Relaxed structures: I41/amd MoB(001) on Fm-3m Ir(100)

4 cells of MoB(001) on 5 of Ir(100), with [100] along [01-3]; the film is strained by −2.7% and −2.7% in the plane and +2.6% along its normal. The learned potential PET-MAD placed the film on the substrate, for up to three pairs of terminations. DFT then relaxed up to 6 Å on each side of the interface, with the rest of the substrate held and the rest of the film rigid, and the same atoms of each slab alone.

The interface (24 B, 35 Ir and 24 Mo atoms), relaxed in r2SCAN+rVV10:
83
Lattice="2.71 5.4201 0 -5.4201 2.71 0 0 0 38.4" pbc="T T F"
Ir -2.705 2.704 6.859
Ir 0.005 2.704 6.859
Ir -2.705 5.414 6.859
Ir 0.005 5.414 6.859
Ir -2.705 8.124 6.859
Ir -1.352 1.351 8.683
Ir -4.062 4.062 8.683
Ir -1.352 4.062 8.683
Ir 1.358 4.062 8.683
Ir -1.352 6.772 8.683
Ir -2.709 2.709 10.611
Ir 0.001 2.709 10.611
Ir -2.709 5.419 10.611
Ir 0.001 5.419 10.611
Ir -2.709 8.129 10.611
Ir -1.355 1.355 12.543
Ir -4.065 4.065 12.543
Ir -1.355 4.065 12.543
Ir 1.355 4.065 12.543
Ir -1.355 6.775 12.543
Ir -2.71 5.42 14.437
Ir -5.417 2.709 14.464
Ir -2.712 2.71 14.464
Ir 0.003 2.713 14.465
Ir -0.002 5.417 14.465
Ir -1.355 1.355 16.337
Ir -4.052 4.083 16.361
Ir -1.372 4.079 16.362
Ir 1.372 4.051 16.362
Ir -1.367 6.756 16.361
Ir -2.745 2.648 18.298
Ir -0.071 2.741 18.312
Ir -5.385 2.771 18.297
Ir 0.072 5.388 18.312
Ir -2.71 5.42 18.35
B -1.355 1.355 19.505
B -4.065 2.71 20.03
B 0 4.065 20.043
B -2.71 5.42 20.373
Mo 0.701 2.01 20.69
Mo -2.007 3.407 20.676
Mo 2.007 4.723 20.676
Mo -0.701 6.12 20.69
Mo -1.355 1.355 22.437
Mo -4.065 2.71 22.473
Mo 0 4.065 22.481
Mo -2.71 5.42 22.561
B 0.676 2.028 23.234
B -2.028 3.385 23.233
B 2.028 4.745 23.233
B -0.676 6.101 23.234
B -0.004 0.676 24.236
B -2.705 2.034 24.236
B 1.347 3.39 24.279
B -1.347 4.739 24.279
Mo -0.682 2.7 24.989
Mo -3.394 4.054 25.005
Mo 0.682 5.43 24.99
Mo -2.026 6.786 25.005
Mo 0 0.677 26.817
Mo -2.71 2.032 26.817
Mo 1.355 3.387 26.817
Mo -1.355 4.742 26.817
B -0.678 2.709 27.549
B -3.388 4.064 27.549
B 0.677 5.42 27.549
B -2.033 6.774 27.549
B 0.676 2.032 28.602
B -2.034 3.387 28.602
B 2.031 4.742 28.602
B -0.679 6.097 28.602
Mo -1.355 1.355 29.286
Mo -4.065 2.71 29.286
Mo 0 4.065 29.286
Mo -2.71 5.42 29.286
Mo 0.675 2.034 31.225
Mo -2.035 3.389 31.225
Mo 2.03 4.744 31.225
Mo -0.68 6.099 31.225
B -1.357 1.357 31.561
B -4.067 2.712 31.561
B -0.002 4.067 31.561
B -2.712 5.422 31.561

The strained slab of I41/amd MoB(001) alone (24 B and 24 Mo atoms), relaxed in r2SCAN+rVV10:
48
Lattice="2.71 5.4201 0 -5.4201 2.71 0 0 0 25.6" pbc="T T F"
B -1.356 1.355 7.11
B -4.066 2.71 7.111
B -0.001 4.065 7.111
B -2.711 5.42 7.11
Mo 0.677 2.032 7.536
Mo -2.033 3.387 7.535
Mo 2.032 4.742 7.535
Mo -0.678 6.097 7.535
Mo -1.356 1.354 9.414
Mo -4.066 2.709 9.414
Mo -0.001 4.065 9.414
Mo -2.711 5.42 9.414
B 0.677 2.032 10.113
B -2.033 3.387 10.113
B 2.032 4.742 10.113
B -0.678 6.097 10.113
B -0.001 0.677 11.163
B -2.711 2.032 11.163
B 1.354 3.387 11.163
B -1.356 4.742 11.163
Mo -0.678 2.71 11.897
Mo -3.388 4.065 11.897
Mo 0.677 5.42 11.897
Mo -2.033 6.775 11.897
Mo -0.001 0.677 13.711
Mo -2.711 2.032 13.711
Mo 1.355 3.387 13.711
Mo -1.356 4.742 13.711
B -0.679 2.709 14.443
B -3.389 4.064 14.443
B 0.676 5.419 14.443
B -2.034 6.774 14.443
B 0.676 2.032 15.496
B -2.035 3.387 15.496
B 2.031 4.742 15.496
B -0.679 6.097 15.496
Mo -1.356 1.355 16.18
Mo -4.066 2.71 16.18
Mo -0.001 4.065 16.18
Mo -2.711 5.42 16.18
Mo 0.675 2.034 18.119
Mo -2.035 3.389 18.119
Mo 2.03 4.744 18.119
Mo -0.68 6.099 18.119
B -1.357 1.357 18.454
B -4.067 2.712 18.454
B -0.002 4.067 18.454
B -2.712 5.422 18.454
